Relaxed structures: R-3c InF3(0001) on P63/mmc InSe(0001)

4 cells of InF3(0001) on 7 of InSe(0001), with [11-20] along [5-4-10]; the film is strained by +4.8% and +4.8% in the plane and −2.7% along its normal. The learned potential PET-MAD placed the film on the substrate, for up to three pairs of terminations. DFT then relaxed up to 6 Å on each side of the interface, with the rest of the substrate held and the rest of the film rigid, and the same atoms of each slab alone.

The interface (96 F, 74 In and 42 Se atoms), relaxed in r2SCAN+rVV10:
212
Lattice="-2.0128 10.4589 0 -8.0513 -6.9726 0 0 0 56" pbc="T T F"
Se -8.045 -4.643 7.164
Se -6.032 -1.156 7.164
Se -2.006 -1.156 7.164
Se -8.045 2.33 7.164
Se -4.019 2.33 7.164
Se -6.032 5.816 7.164
Se -2.006 5.816 7.164
In -8.045 -2.317 8.433
In -4.02 -2.317 8.433
In -6.033 1.17 8.433
In -2.007 1.17 8.433
In -8.045 4.656 8.433
In -4.02 4.656 8.433
In -2.007 8.142 8.433
In -8.051 -2.324 11.231
In -4.026 -2.324 11.231
In -6.038 1.162 11.231
In -2.013 1.162 11.231
In -8.051 4.648 11.231
In -4.026 4.648 11.231
In -2.013 8.135 11.231
Se -8.051 -4.648 12.498
Se -6.038 -1.162 12.498
Se -2.013 -1.162 12.498
Se -8.051 2.324 12.498
Se -4.026 2.324 12.498
Se -6.038 5.811 12.498
Se -2.013 5.811 12.498
Se -8.051 -2.324 15.627
Se -4.026 -2.324 15.627
Se -6.038 1.162 15.627
Se -2.013 1.162 15.627
Se -8.051 4.648 15.627
Se -4.026 4.648 15.627
Se -2.013 8.135 15.627
In -8.051 -4.648 16.895
In -6.038 -1.162 16.895
In -2.013 -1.162 16.895
In -8.051 2.324 16.895
In -4.026 2.324 16.895
In -6.038 5.811 16.895
In -2.013 5.811 16.895
In -8.051 -4.648 19.686
In -6.038 -1.162 19.686
In -2.013 -1.162 19.686
In -8.051 2.324 19.686
In -4.026 2.324 19.686
In -6.038 5.811 19.686
In -2.013 5.811 19.686
Se -8.051 -2.324 20.954
Se -4.026 -2.324 20.954
Se -6.038 1.162 20.954
Se -2.013 1.162 20.954
Se -8.051 4.648 20.954
Se -4.026 4.648 20.954
Se -2.013 8.135 20.954
Se -8.051 -4.648 24.083
Se -6.038 -1.162 24.083
Se -2.013 -1.162 24.083
Se -8.051 2.324 24.083
Se -4.026 2.324 24.083
Se -6.038 5.811 24.083
Se -2.013 5.811 24.083
In -2.012 1.162 25.346
In -8.056 4.652 25.342
In -2.015 8.134 25.345
In -8.05 -2.323 25.358
In -4.029 -2.322 25.35
In -6.034 1.158 25.362
In -4.022 4.646 25.356
In -4.014 -2.324 28.136
In -2.019 1.137 28.128
In -8.067 4.667 28.122
In -2.043 8.132 28.122
In -8.087 -2.308 28.158
In -6.04 1.168 28.168
In -4.008 4.656 28.151
Se -8.079 -4.645 29.393
Se -6.043 -1.178 29.415
Se -2.023 -1.164 29.399
Se -8.07 2.341 29.361
Se -4.002 2.316 29.405
Se -6.04 5.802 29.371
Se -2.019 5.834 29.426
F -4.058 -1.995 31.938
F -7.974 -0.648 32.006
F -2.009 3.405 32.02
F -6.925 -5.918 32.061
F -6.91 -3.133 32.118
F -5.049 0.51 32.062
F -5.215 3.281 32.085
F -2.95 8.57 32.139
F -1.991 0.983 32.2
F -7.849 2.042 32.337
F -6.179 5.756 32.37
F -3.081 6.156 32.382
In -5.99 -1.3 32.627
In -8.38 -4.58 32.75
In -3.648 2.097 32.738
In -9.351 0.619 32.878
In -7.081 3.922 32.876
In -4.684 7.303 32.917
F -6.773 -0.123 34.229
F -8.398 -3.112 34.277
F -5.175 -2.449 34.254
F -2.195 -1.739 34.418
F -4.127 0.939 34.421
F -0.766 1.161 34.409
F -9.369 2.129 34.367
F -3.146 3.429 34.359
F -7.939 5.124 34.383
F -6.285 2.868 34.489
F -1.747 6.399 34.507
F -5.054 6.126 34.6
In -0.836 -0.593 35.548
In -1.85 4.597 35.54
In -4.846 -4.053 35.605
In -5.841 1.157 35.598
F -7.684 -6.346 36.768
F -6.494 -3.67 36.769
F -3.658 -2.86 36.768
F -8.69 -1.117 36.768
F -5.387 -0.486 36.776
F -2.468 -0.183 36.769
F -7.5 1.56 36.769
F -4.665 2.369 36.768
F -1.361 3.001 36.776
F -6.393 4.744 36.776
F -3.474 5.046 36.769
F -2.368 8.23 36.776
In -7.863 -4.666 37.975
In -3.838 -1.179 37.975
In -8.87 0.564 37.975
In -4.844 4.05 37.975
F -6.319 -5.355 39.183
F -8.034 -2.979 39.176
F -5.21 -2.172 39.178
F -2.293 -1.868 39.183
F -7.325 -0.125 39.183
F -4.009 0.507 39.176
F -1.184 1.314 39.178
F -9.041 2.251 39.176
F -6.216 3.057 39.178
F -3.3 3.361 39.183
F -5.015 5.737 39.176
F -2.191 6.543 39.178
In -6.855 -1.759 40.38
In -2.83 1.727 40.38
In -7.862 3.47 40.38
In -3.836 6.956 40.38
F -6.393 -3.391 41.582
F -8.507 -1.346 41.575
F -5.671 -0.536 41.574
F -2.368 0.095 41.582
F -7.399 1.839 41.582
F -4.481 2.141 41.575
F -1.646 2.95 41.574
F -9.513 3.884 41.575
F -6.678 4.694 41.574
F -3.374 5.325 41.582
F -5.487 7.37 41.575
F -2.652 8.18 41.574
In -4.844 -4.085 42.781
In -0.818 -0.598 42.781
In -5.85 1.145 42.781
In -1.825 4.631 42.781
F -6.217 -5.078 43.984
F -8.332 -3.031 43.989
F -5.015 -2.398 43.982
F -2.191 -1.591 43.984
F -7.223 0.152 43.984
F -4.306 0.456 43.989
F -0.99 1.089 43.982
F -9.338 2.199 43.989
F -6.022 2.832 43.982
F -3.197 3.638 43.984
F -5.312 5.685 43.989
F -1.996 6.318 43.982
In -3.838 -1.21 45.147
In -4.845 4.02 45.147
In -7.842 -4.639 45.218
In -8.848 0.59 45.218
F -7.867 -6.414 46.333
F -8.873 -1.184 46.333
F -5.575 -0.906 46.289
F -6.582 4.324 46.289
F -6.551 -3.459 46.375
F -3.416 -2.878 46.378
F -7.557 1.771 46.375
F -4.422 2.351 46.378
F -1.342 3.052 46.436
F -2.348 8.281 46.436
F -2.832 0.012 46.514
F -3.838 5.241 46.514
In -1.393 4.536 47.941
In -2.399 9.766 47.941
In -6.1 -2.082 47.956
In -3.685 1.251 48.002
In -7.106 3.147 47.956
In -4.691 6.48 48.002
F -7.756 -3.416 48.635
F -7.709 -1.001 48.559
F -4.611 -0.493 48.643
F -8.763 1.814 48.635
F -2.821 3.071 48.624
F -8.716 4.228 48.559
F -5.617 4.737 48.643
F -3.827 8.3 48.624
F -4.59 -3.23 48.748
F -5.596 2 48.748
F -1.774 0.606 48.769
F -2.78 5.836 48.769

The strained slab of R-3c InF3(0001) alone (96 F and 32 In atoms), relaxed in r2SCAN+rVV10:
128
Lattice="-2.0128 10.4589 0 -8.0513 -6.9726 0 0 0 30.24" pbc="T T F"
F -6.947 -5.842 6.749
F -4.158 -2.029 6.75
F -7.953 -0.612 6.751
F -5.164 3.206 6.753
F -2.006 3.346 6.805
F -3.012 8.571 6.796
F -6.935 -3.106 6.882
F -5.093 0.467 6.876
F -7.945 2.125 6.892
F -6.087 5.69 6.875
F -2.01 0.939 7.055
F -3.019 6.165 7.053
In -6.045 -1.303 7.483
In -7.052 3.928 7.485
In -8.374 -4.578 7.555
In -9.383 0.649 7.554
In -3.657 2.055 7.551
In -4.663 7.285 7.552
F -6.862 -0.1 9.024
F -7.87 5.125 9.031
F -8.382 -3.097 9.059
F -5.28 -2.42 9.099
F -2.157 -1.808 9.132
F -9.384 2.135 9.055
F -6.289 2.808 9.098
F -3.16 3.424 9.127
F -4.13 0.894 9.223
F -0.745 1.18 9.207
F -5.138 6.121 9.22
F -1.754 6.407 9.206
In -4.858 -4.063 10.341
In -0.851 -0.613 10.274
In -5.865 1.166 10.341
In -1.858 4.617 10.275
F -7.698 -6.347 11.502
F -6.508 -3.671 11.504
F -3.673 -2.861 11.502
F -8.705 -1.118 11.502
F -5.401 -0.487 11.51
F -2.482 -0.184 11.504
F -7.514 1.559 11.504
F -4.679 2.368 11.502
F -1.375 2.999 11.51
F -6.407 4.743 11.51
F -3.489 5.045 11.504
F -2.382 8.229 11.51
In -7.877 -4.667 12.709
In -3.852 -1.18 12.709
In -8.884 0.563 12.709
In -4.858 4.049 12.709
F -6.333 -5.356 13.917
F -8.049 -2.98 13.911
F -5.224 -2.174 13.912
F -2.307 -1.869 13.917
F -7.339 -0.126 13.917
F -4.023 0.506 13.911
F -1.199 1.313 13.912
F -9.055 2.25 13.911
F -6.231 3.056 13.912
F -3.314 3.36 13.917
F -5.029 5.736 13.911
F -2.205 6.542 13.912
In -6.87 -1.76 15.114
In -2.844 1.726 15.114
In -7.876 3.469 15.114
In -3.85 6.955 15.114
F -6.407 -3.392 16.316
F -8.521 -1.347 16.309
F -5.685 -0.537 16.308
F -2.382 0.094 16.316
F -7.414 1.837 16.316
F -4.495 2.14 16.309
F -1.66 2.949 16.308
F -9.527 3.883 16.309
F -6.692 4.693 16.308
F -3.388 5.324 16.316
F -5.502 7.369 16.309
F -2.666 8.179 16.308
In -4.858 -4.086 17.515
In -0.833 -0.599 17.515
In -5.865 1.144 17.515
In -1.839 4.63 17.515
F -6.231 -5.079 18.718
F -8.346 -3.032 18.723
F -5.029 -2.399 18.716
F -2.205 -1.593 18.718
F -7.237 0.151 18.718
F -4.32 0.455 18.723
F -1.004 1.087 18.716
F -9.352 2.198 18.723
F -6.036 2.831 18.716
F -3.211 3.637 18.718
F -5.327 5.684 18.723
F -2.01 6.317 18.716
In -3.852 -1.211 19.881
In -4.859 4.019 19.881
In -7.856 -4.64 19.953
In -8.863 0.589 19.953
F -5.589 -0.907 21.023
F -6.596 4.322 21.023
F -7.881 -6.415 21.067
F -6.565 -3.46 21.11
F -3.43 -2.88 21.113
F -8.887 -1.185 21.067
F -7.572 1.77 21.11
F -4.436 2.35 21.113
F -2.846 0.01 21.248
F -1.356 3.051 21.171
F -3.852 5.24 21.248
F -2.363 8.28 21.171
In -6.114 -2.084 22.691
In -3.699 1.25 22.736
In -7.121 3.146 22.691
In -1.407 4.535 22.675
In -4.705 6.479 22.736
In -2.413 9.765 22.675
F -7.724 -1.002 23.293
F -8.73 4.227 23.293
F -7.77 -3.417 23.369
F -4.625 -0.494 23.378
F -8.777 1.812 23.369
F -2.835 3.069 23.359
F -5.631 4.735 23.378
F -3.841 8.299 23.359
F -4.604 -3.231 23.482
F -1.788 0.605 23.503
F -5.611 1.998 23.482
F -2.794 5.834 23.503
